Relaxed surfaces of GeSi7O16 (P3121)

Miller indices refer to the conventional cell with roughly a = 10.0 Å, c = 11.1 Å. A slab's termination, or an adsorbate's site, needn't be the most stable one. Unless it was free, the lattice is the bulk crystal's, which may come from another functional.

A (11-20) slab (9 Ge, 144 O and 63 Si atoms), relaxed in r2SCAN with the first 104 atoms held:
216
Lattice="10.869 0 0 0 17.0833 0 0 0 28.6945" pbc="T T F"
O 1.234 2.494 11.533
O 6.621 2.514 11.465
O 0.638 6.026 11.463
O 5.953 5.952 11.484
O 1.293 11.131 11.484
O 6.608 11.057 11.463
O 0.624 14.569 11.465
O 6.012 14.59 11.533
O 2.457 7.914 11.946
O 7.825 8.056 11.882
O 10.29 9.028 11.882
O 4.789 9.169 11.946
O 4.916 0.562 12.01
O 10.231 0.616 11.956
O 2.33 16.522 12.01
O 7.884 16.467 11.956
Si 0.034 1.981 12.498
Si 5.477 2.003 12.48
O 4.279 3.093 12.51
O 2.985 5.41 12.53
O 8.539 5.391 12.456
Si 1.811 6.526 12.463
Ge 7.246 6.541 12.472
Ge 0 10.542 12.472
Si 5.434 10.557 12.463
O 4.261 11.674 12.53
O 9.576 11.693 12.456
O 2.967 13.991 12.51
Si 1.769 15.08 12.48
Si 7.212 15.102 12.498
O 9.74 3.098 12.561
O 8.375 13.985 12.561
Si 3.657 4.258 13.441
Si 3.589 12.825 13.441
Si 9.1 4.262 13.469
Si 9.015 12.821 13.469
O 6.117 1.799 13.943
O 1.166 6.772 13.924
O 6.08 10.311 13.924
O 1.129 15.284 13.943
O 0.656 1.757 13.973
O 6.59 15.327 13.973
O 6.667 6.787 14.079
O 0.579 10.296 14.079
O 2.494 3.645 14.377
O 7.902 3.692 14.399
O 4.857 4.838 14.368
O 10.244 4.887 14.42
O 2.389 12.246 14.368
O 7.87 12.197 14.42
O 4.752 13.438 14.377
O 10.213 13.391 14.399
Si 1.854 2.276 14.932
Si 7.28 2.303 14.942
Si 0 6.28 14.933
O 4.202 7.273 14.921
O 3.044 9.81 14.921
Si 7.246 10.803 14.933
Si 5.392 14.807 14.932
Si 10.835 14.78 14.942
O 2.999 1.141 14.997
O 8.48 1.21 14.98
Si 5.434 6.223 14.966
O 9.703 7.4 15.011
O 8.412 9.683 15.011
Si 1.811 10.86 14.966
O 4.247 15.942 14.997
O 9.635 15.873 14.98
Si 3.623 0 15.947
Si 9.057 0 15.882
Ge 3.623 8.542 15.937
Si 9.057 8.542 15.955
O 6.608 2.516 16.395
O 1.293 2.59 16.415
O 0.624 6.028 16.396
O 6.621 11.056 16.396
O 5.953 14.494 16.415
O 0.638 14.568 16.395
O 6.012 6.048 16.464
O 1.234 11.035 16.464
O 10.29 0.486 16.813
O 7.825 16.597 16.813
O 4.789 0.627 16.878
O 7.884 7.926 16.888
O 2.33 7.98 16.941
O 4.916 9.103 16.941
O 10.231 9.158 16.888
O 2.457 16.456 16.878
Ge 0 2.001 17.404
Si 5.434 2.016 17.395
O 9.576 3.151 17.388
O 2.967 5.449 17.441
Si 1.769 6.539 17.412
Si 7.212 6.561 17.43
Si 0.034 10.523 17.43
Si 5.477 10.545 17.412
O 4.279 11.634 17.441
O 8.539 13.932 17.388
Si 1.811 15.068 17.395
Ge 7.246 15.082 17.404
O 4.261 3.132 17.462
O 8.375 5.444 17.493
O 9.74 11.639 17.493
O 2.985 13.951 17.462
O 0.218 9.669 6.361
O 5.558 9.695 6.404
O 1.354 16.185 6.701
Ge 10.536 1.389 7.295
O 8.878 0.083 7.539
Si 10.833 10.556 7.547
Si 5.372 10.685 7.521
O 4.306 11.904 7.532
O 2.884 5.35 7.595
O 2.656 8.13 7.555
O 8.289 8.204 7.57
O 9.736 11.746 7.627
O 9.629 2.989 7.652
O 8.437 5.416 7.75
O 8.587 14.167 7.781
O 3.166 14.387 7.816
Si 2.372 15.852 7.81
O 3.593 0.023 7.898
O 3.895 2.792 7.889
Si 2.148 6.765 7.935
Si 7.799 6.86 8.049
Ge 8.358 15.796 8.337
Si 3.769 13.07 8.53
Si 4.184 1.348 8.566
Si 8.936 4.082 8.56
Si 3.427 4.201 8.593
Si 9.263 12.931 8.603
O 0.893 6.436 8.874
O 6.235 10.737 8.892
O 6.513 6.639 8.996
O 0.767 10.614 8.953
O 0.583 1.523 9.088
O 5.707 1.424 9.176
O 7.574 3.441 9.229
O 6.843 15.666 9.23
O 5.123 13.533 9.325
O 10.581 13.61 9.284
O 1.515 15.721 9.298
O 2.181 3.74 9.523
O 4.625 4.831 9.482
O 2.696 12.345 9.538
O 9.948 4.688 9.72
O 8.192 12.341 9.68
Si 7.021 2.117 9.938
Si 0.254 14.97 9.946
O 3.149 1.371 10.011
Si 1.607 2.306 9.976
Si 5.339 6.2 10.005
Si 1.953 10.968 9.998
Si 7.367 10.969 10.023
Si 5.632 14.895 9.991
O 4.312 15.848 10.046
O 9.683 15.941 10.004
O 8.274 1.074 10.082
Si 10.706 6.081 10.054
O 9.575 7.269 10.087
O 4.214 7.367 10.087
O 3.027 9.755 10.097
O 8.48 9.781 10.077
Si 9.035 0.037 11.043
Si 9.05 8.549 10.952
Si 3.614 8.561 11.012
Ge 3.642 17.035 11.067
Si 3.653 4.333 18.439
Si 3.523 12.708 18.393
Si 9.161 12.828 18.428
Si 9.081 4.348 18.464
O 8.486 0.997 18.635
O 1.142 15.452 18.849
O 6.026 1.938 18.888
O 1.247 6.729 18.889
O 6.691 6.82 18.902
O 0.462 10.029 18.883
O 6.052 10.218 18.883
O 0.666 1.709 18.962
O 7.026 15.675 19.057
O 2.355 11.858 19.155
O 4.626 5.289 19.333
O 2.67 3.429 19.38
O 10.065 5.27 19.368
O 10.256 13.565 19.403
Si 7.519 1.996 19.512
O 8.095 3.502 19.493
O 8.103 12.057 19.482
O 4.471 13.339 19.524
Si 8.091 16.813 19.62
Si 10.733 15.057 19.862
O 9.459 16.002 19.895
Si 1.631 2.397 20.098
Si 0.272 6.294 20.11
Si 5.594 6.436 20.055
O 5.038 8.037 20.275
Si 5.381 9.593 20.272
Si 0.143 9.496 20.368
Si 8.048 10.742 20.394
O 2.352 0.881 20.645
O 10.759 7.913 20.56
O 4.033 10.395 20.643
O 7.482 0.813 20.718
O 9.48 10.165 20.718
Si 2.628 11.255 20.676
Ge 2.16 16.274 20.762
O 3.496 15.269 21.001
O 6.789 10.101 21.122
Si 4.149 13.687 21.132
O 1.362 10.299 21.152
O 0.692 15.404 21.231
O 0.863 3.1 21.293
O 0.93 5.539 21.345
O 6.15 5.907 21.419
O 2.914 12.61 21.525
O 5.403 13.653 22.032

A (01-12) slab (9 Ge, 144 O and 63 Si atoms), relaxed in r2SCAN with the first 78 atoms held:
216
Lattice="9.863 0 0 0 20.2478 0 0 0 27.7357" pbc="T T F"
Si 1.304 4.291 11.153
Si 4.746 1.666 11.54
Si 9.705 11.798 11.535
Si 9.677 1.651 11.611
Si 4.774 11.767 11.615
Si 6.237 9.115 12.025
Si 1.315 9.168 12.019
Si 6.236 19.274 11.997
Si 1.338 19.286 12.055
O 5.681 0.524 12.192
O 5.724 10.626 12.246
O 0.771 10.674 12.24
O 0.741 0.518 12.312
O 8.692 12.449 12.614
O 2.837 19.125 12.637
O 7.72 19.237 12.638
O 3.835 2.277 12.725
O 6.225 4.502 12.698
O 1.37 4.634 12.728
O 0.316 8.118 12.73
O 5.229 8.074 12.745
O 2.768 8.987 12.699
O 7.701 8.992 12.687
O 6.285 14.674 12.731
O 1.384 14.769 12.71
O 5.278 18.192 12.729
O 8.745 2.3 12.761
O 3.866 12.406 12.78
O 0.452 18.15 12.793
O 8.246 6.43 13.078
O 8.117 16.457 13.089
O 3.251 6.417 13.221
O 3.261 16.536 13.208
Si 3.768 7.935 13.421
Si 8.716 7.947 13.379
Si 3.803 18.048 13.374
Ge 8.708 18.046 13.414
Si 2.32 5.262 13.868
Ge 7.242 5.262 13.868
Si 2.327 15.386 13.868
Si 7.186 15.386 13.868
Si 3.768 2.589 14.314
Ge 8.708 12.725 14.322
Si 8.716 2.577 14.357
Si 3.803 12.724 14.361
O 3.251 4.107 14.515
O 3.261 14.236 14.528
O 8.117 14.314 14.647
O 8.246 4.094 14.658
O 0.452 12.622 14.943
O 2.768 1.537 15.036
O 7.701 1.531 15.048
O 0.316 2.406 15.006
O 5.229 2.45 14.991
O 1.37 5.889 15.007
O 6.225 6.021 15.038
O 3.835 8.247 15.011
O 8.745 8.223 14.975
O 5.278 12.579 15.007
O 1.384 16.003 15.026
O 6.285 16.097 15.004
O 3.866 18.366 14.955
O 7.72 11.534 15.097
O 2.837 11.647 15.099
O 8.692 18.323 15.122
O 0.741 10.006 15.423
O 5.681 10 15.543
O 0.771 20.097 15.496
O 5.724 20.146 15.489
Si 1.315 1.356 15.717
Si 6.237 1.409 15.711
Si 1.338 11.485 15.68
Si 6.236 11.498 15.738
Si 9.677 8.872 16.125
Si 4.774 19.005 16.12
Si 4.746 8.858 16.196
Si 9.705 18.974 16.201
Si 1.304 6.233 16.582
O 0.752 3.78 7.935
O 5.728 13.835 7.91
Si 1.092 2.32 8.122
O 5.804 3.857 8.116
O 4.409 5.751 8.113
O 5.208 11.077 8.119
Si 6.139 12.393 8.09
O 0.804 13.971 8.097
O 0.093 1.061 8.167
O 2.561 1.721 8.213
O 7.628 11.832 8.18
O 9.194 15.779 8.268
O 1.245 17.295 8.287
O 5.069 1.226 8.357
O 6.392 7.202 8.375
O 3.003 9.319 8.441
O 0.24 11.275 8.384
O 2.665 12.187 8.439
O 7.525 1.91 8.525
O 7.775 5.2 8.534
O 2.76 15.38 8.528
Si 6.044 5.54 8.578
O 1.859 6.885 8.587
Si 0.994 15.631 8.597
O 6.873 17.014 8.601
O 3.304 19.429 8.57
O 8.034 19.527 8.581
Si 6.047 2.443 8.701
O 8.213 9.255 8.652
Si 1.146 12.568 8.665
Si 3.621 0.716 8.896
Si 8.564 0.75 8.929
Ge 3.665 10.839 8.87
Si 8.627 10.785 8.9
Ge 3.186 5.882 9.312
Si 8.066 16.088 9.343
Ge 2.296 18.182 9.331
Si 7.316 8.058 9.372
Si 2.389 8.176 9.435
Si 7.373 18.318 9.446
Si 8.639 5.477 9.871
Si 3.639 15.588 9.864
O 5.711 5.38 10.242
O 8.322 7.062 10.197
O 3.499 7.359 10.326
O 7.61 14.821 10.309
O 5.185 15.443 10.302
O 0.778 15.5 10.272
O 3.334 17.149 10.3
O 8.449 17.421 10.308
O 2.747 4.526 10.387
O 0.308 5.288 10.351
O 6.368 8.842 10.443
O 1.341 8.939 10.419
O 6.263 19.01 10.404
O 1.335 19.126 10.447
O 8.752 0.936 10.519
O 3.704 1.05 10.486
O 8.7 11.125 10.48
O 5.752 2.738 10.63
O 3.781 11.026 10.586
O 0.838 12.875 10.658
O 3.058 14.357 10.829
O 0.815 2.745 10.935
O 7.996 4.291 10.867
O 5.734 12.893 10.893
Si 6.426 4.281 11.136
Si 6.207 14.469 11.078
Si 1.503 14.415 11.164
Si 6.425 6.243 16.6
Si 1.503 16.357 16.572
Si 6.207 16.303 16.657
O 0.815 7.779 16.801
O 5.734 17.879 16.843
O 7.995 6.232 16.869
O 3.058 16.415 16.906
O 5.752 7.785 17.105
O 0.838 17.897 17.078
O 3.782 19.745 17.149
O 8.752 9.588 17.217
O 1.341 1.584 17.317
O 6.368 1.682 17.293
O 2.747 5.997 17.348
O 3.704 9.473 17.25
O 1.335 11.646 17.289
O 6.263 11.761 17.331
O 8.7 19.646 17.256
O 3.499 3.165 17.409
O 0.308 5.236 17.385
O 8.448 13.35 17.427
O 3.333 13.623 17.435
O 5.185 15.328 17.432
O 7.61 15.95 17.427
O 8.322 3.462 17.539
O 5.711 5.144 17.494
O 0.779 15.271 17.464
Si 8.639 5.046 17.865
Si 3.639 15.183 17.871
Si 2.388 2.348 18.301
Si 7.373 12.453 18.29
Si 7.316 2.466 18.364
Ge 3.186 4.642 18.423
Ge 2.296 12.59 18.404
Si 8.065 14.683 18.392
Si 3.621 9.808 18.839
Si 8.565 9.774 18.807
Si 8.627 19.987 18.836
Ge 3.665 19.933 18.866
Si 6.048 8.081 19.035
O 8.212 1.269 19.083
O 1.859 3.639 19.148
O 6.873 13.758 19.135
Si 0.994 15.14 19.139
Si 1.146 18.203 19.071
Si 6.044 4.984 19.158
O 7.775 5.324 19.202
O 7.526 8.613 19.211
O 8.034 11.244 19.155
O 3.304 11.343 19.166
O 2.76 15.392 19.208
O 3.003 1.206 19.295
O 2.664 18.585 19.297
O 6.392 3.322 19.361
O 5.07 9.297 19.378
O 1.245 13.477 19.449
O 0.239 19.496 19.352
O 2.561 8.802 19.523
O 9.194 14.993 19.467
O 4.409 4.773 19.623
O 5.804 6.666 19.62
Si 1.093 8.204 19.614
O 0.093 9.463 19.568
O 0.804 16.801 19.639
Si 6.139 18.379 19.646
O 7.627 18.94 19.556
O 5.207 19.694 19.618
O 0.752 6.744 19.801
O 5.728 16.936 19.826

A (03-31) slab (12 Ge, 192 O and 84 Si atoms), relaxed in r2SCAN with the first 113 atoms held:
288
Lattice="9.863 0 0 -4.9315 33.7071 0 0 0 24.2003" pbc="T T F"
O 6.225 9.413 10.027
Si 2.255 14.431 10.024
Si 7.259 14.431 10.024
O 6.225 19.449 10.021
Si -0.186 31.314 10.003
Si 4.746 31.255 10.044
Si 1.315 5.053 10.1
Si 6.237 5.096 10.131
O 1.37 9.489 10.139
Si -1.147 21.989 10.114
Si 3.768 21.951 10.137
O -1.066 26.39 10.093
O 3.186 15.746 10.181
O 3.761 26.245 10.186
O 0.316 6.306 10.292
O 5.229 6.349 10.312
O -1.671 15.723 10.322
O -2.163 23.226 10.318
O 2.768 23.214 10.324
O -4.182 32.536 10.343
O 0.741 32.622 10.259
O 2.788 0.257 11.06
O 7.769 0.338 11.137
O 3.251 7.887 11.089
O 5.383 17.189 11.115
O 0.346 17.263 11.098
O 5.724 24.723 11.106
O 0.771 24.763 11.134
O 8.246 7.781 11.185
Si 8.734 1.63 11.329
Ge 3.776 1.658 11.301
O 6.315 14.096 11.292
O 1.353 14.18 11.34
Si 6.27 18.523 11.348
Si 1.304 18.553 11.297
O 3.814 30.949 11.329
O -1.097 30.956 11.287
Si 2.32 9.174 11.401
Ge 7.242 9.174 11.401
Si 4.774 25.989 11.42
Si -0.158 26.066 11.382
O 1.353 4.168 11.461
O 6.315 4.252 11.51
Si -1.129 16.718 11.472
Ge 3.776 16.69 11.5
O -1.118 21.106 11.472
O 3.835 21.099 11.514
Si -3.627 33.502 11.505
Si 1.338 33.532 11.453
O 8.246 10.567 11.616
O 0.346 1.085 11.704
O 5.383 1.159 11.686
O 3.251 10.461 11.712
O -2.094 18.009 11.664
O 2.788 18.091 11.742
O 0.793 27.332 11.696
O 5.703 27.292 11.667
O 8.192 2.625 12.479
O 0.316 12.042 12.509
O 5.229 11.999 12.49
O 5.673 19.433 12.542
O 0.75 19.519 12.459
O -2.164 28.841 12.478
O 2.769 28.829 12.483
O 3.186 2.602 12.62
O -1.171 25.81 12.615
O 1.37 8.859 12.663
Si 1.315 13.295 12.702
Si 6.237 13.252 12.67
O 3.866 25.665 12.708
Si -1.164 30.104 12.664
Si 3.785 30.066 12.687
Si 2.255 3.917 12.778
Si 7.259 3.917 12.778
O 6.225 8.935 12.775
O -1.066 15.876 12.847
Si 4.746 20.741 12.799
Si -0.186 20.8 12.757
O 1.294 32.606 12.781
O 3.186 5.232 12.936
Si 3.768 11.437 12.891
Si -1.147 11.475 12.869
O 3.761 15.731 12.94
Si -3.617 28.246 12.854
Si 1.306 28.289 12.885
O -3.562 32.682 12.893
O 0.741 22.108 13.013
O 5.247 29.499 13.047
O 8.192 5.209 13.076
O 2.768 12.699 13.078
O 7.701 12.712 13.073
O 5.681 22.022 13.097
O 0.297 29.542 13.066
O -2.144 23.45 13.814
O -1.681 31.08 13.843
O 0.346 6.749 13.852
O 5.383 6.674 13.869
O 0.771 14.249 13.888
O 5.724 14.209 13.86
O 2.837 23.531 13.892
O 3.314 30.974 13.939
O 6.315 3.582 14.046
O -1.097 20.442 14.041
O 1.353 3.665 14.095
Si 1.304 8.039 14.051
Si 6.27 8.009 14.102
Si -0.158 15.552 14.136
O 3.814 20.434 14.084
Si 3.803 24.823 14.083
Ge -1.155 24.85 14.056
Si 4.774 15.475 14.174
Si -2.611 32.367 14.155
Ge 2.31 32.367 14.155
O 6.521 16.125 6.963
O -2.634 18.707 7.073
O -0.936 33.109 7.082
O 3.99 33.05 7.094
O 4.755 1.963 7.205
O 1.111 6.741 7.153
O 1.603 16.17 7.186
O -0.232 1.914 7.252
O 6.201 6.822 7.265
O 4.53 13.761 7.301
O -0.863 16.201 7.278
O 2.26 18.765 7.28
O 3.634 23.54 7.302
O -1.211 23.673 7.292
O -3.389 33.084 7.305
O -0.42 13.646 7.36
O 4.104 16.311 7.388
O -2.867 30.569 7.368
O 2.027 30.558 7.382
O 1.547 33.097 7.39
O 5.822 9.547 7.546
Si -2.174 17.139 7.531
O 3.401 26.297 7.511
Si 0.268 0.338 7.625
Si 5.209 0.382 7.632
O 0.892 9.465 7.619
Si 5.293 15.24 7.637
O -1.536 26.404 7.603
Si -2.148 32.109 7.643
Si 0.392 7.936 7.734
Si 0.328 15.176 7.653
Si 2.787 17.206 7.696
Si 2.772 32.08 7.683
Si 5.388 7.996 7.76
Si 2.904 24.783 7.76
Si -1.998 24.869 7.778
O 5.486 28.106 8.065
O 2.903 11.073 8.207
O 7.882 11.174 8.202
O 0.469 28.092 8.204
Si -0.892 12.438 8.445
Ge 4.031 12.444 8.431
Si -3.329 29.364 8.431
Si 1.558 29.355 8.457
O -0.944 7.863 8.641
O 4.003 7.856 8.584
O -3.388 24.742 8.603
O 1.539 24.751 8.63
Si 6.456 10.489 8.724
Ge -2.4 19.393 8.744
Si -0.947 27.416 8.748
Si 0.101 2.48 8.806
Si 5.01 2.555 8.766
Si 1.471 10.461 8.778
Si 2.571 19.384 8.814
Ge 4.02 27.365 8.762
O 0.461 11.714 8.947
O -1.587 20.921 8.927
O 0.849 3.917 8.976
O 5.782 3.966 8.998
O 5.504 11.764 9.012
O 1.037 14.715 9.022
O 6.085 14.836 8.99
O -1.767 17.755 9.036
O 3.305 20.817 9.016
O -1.979 28.64 8.958
O 2.916 28.673 9.002
O 3.566 31.642 9.019
O -1.372 31.676 8.988
O 0.812 1 9.074
O 5.686 1.073 9.091
O 3.321 17.941 9.132
O -1.634 13.231 9.64
O -4.136 30.061 9.646
O 2.751 5.684 9.7
O 7.684 5.67 9.706
O 5.217 22.545 9.721
O 0.306 22.575 9.746
O 0.799 30.114 9.655
O 3.742 2.609 9.818
O 3.219 13.193 9.759
O 8.765 2.477 9.925
Si 3.768 6.915 9.917
Si 8.714 6.879 9.942
O 1.329 19.384 9.89
Si 6.238 23.777 9.918
Si 1.314 23.809 9.953
O -1.188 10.531 14.143
O -3.577 27.22 14.065
Si 8.735 6.216 14.233
O 3.808 10.555 14.211
Si 1.354 22.988 14.233
O 8.207 0.088 14.324
Ge 3.777 6.189 14.264
Si 6.251 22.972 14.271
O 7.76 7.481 14.403
O 1.586 27.628 14.38
O 2.779 7.565 14.488
O 5.243 24.201 14.5
O 0.415 24.263 14.514
O -1.764 33.692 14.459
O 5.687 16.709 14.594
O 0.749 16.777 14.568
O -2.036 18.266 15.029
O 3.968 28.688 15.014
O 0.718 9.131 15.11
O 2.887 18.288 15.105
O 5.16 1.503 15.201
O 5.645 9.03 15.213
O 3.309 25.889 15.205
O -1.661 26.017 15.273
Si 6.181 2.752 15.423
O -1.091 14.851 15.354
O 3.79 14.87 15.398
Si -1.033 19.509 15.374
Si 3.89 19.527 15.425
Si 2.907 27.459 15.376
O -3.35 31.654 15.444
O 0.205 1.443 15.51
Si 1.212 2.759 15.47
O 1.421 21.976 15.508
Si 3.716 0.946 15.626
O 8.782 5.378 15.62
Si -0.476 10.193 15.596
Si 6.446 17.694 15.629
O 6.399 22.068 15.623
Si -2.872 27.188 15.556
O -2.322 28.871 15.557
O 1.34 32.084 15.619
Si 8.565 0.846 15.714
O 3.701 5.231 15.713
Si 4.435 10.101 15.664
Si 1.518 17.676 15.666
O -0.03 12.009 15.839
O 7.605 2.138 15.913
O 2.683 2.161 15.881
O 0.411 18.874 15.927
O 5.375 18.909 15.863
O 4.821 11.979 16.047
Si -2.935 30.211 16.213
Si -0.15 13.453 16.387
O 1.261 14.202 16.525
O 5.598 3.692 16.584
O 0.672 3.756 16.608
Si 4.697 13.413 16.596
Si 2.616 15.025 16.639
O -1.675 20.378 16.573
Si 4.026 29.265 16.565
O 6.075 14.209 16.739
O 3.348 20.361 16.688
O -3.823 26.956 16.74
O -1.309 9.846 16.822
Ge 7.55 15.06 16.752
O 2.11 16.578 16.781
O 3.575 9.729 16.861
O 6.998 16.722 16.867
Si -2.993 21.263 16.922
O 3.286 33.38 16.861
O -1.021 33.669 16.94
Si 4.255 4.478 17.014
Si -0.655 4.609 16.956
O 2.96 28.016 16.964
O -4.339 29.814 16.965
O 3.168 30.655 16.952
Si 2.362 32.021 16.971
Ge 2.046 21.474 17.051
O -1.589 30.814 17.149
Ge -0.421 32.062 17.109
O -1.179 14 17.578
O 3.585 14.11 17.602
O 1.069 32.005 18.023
O 8.439 4.554 18.248
O 6.165 21.223 18.252
O 3.571 4.37 18.35
O 1.397 21.756 18.503
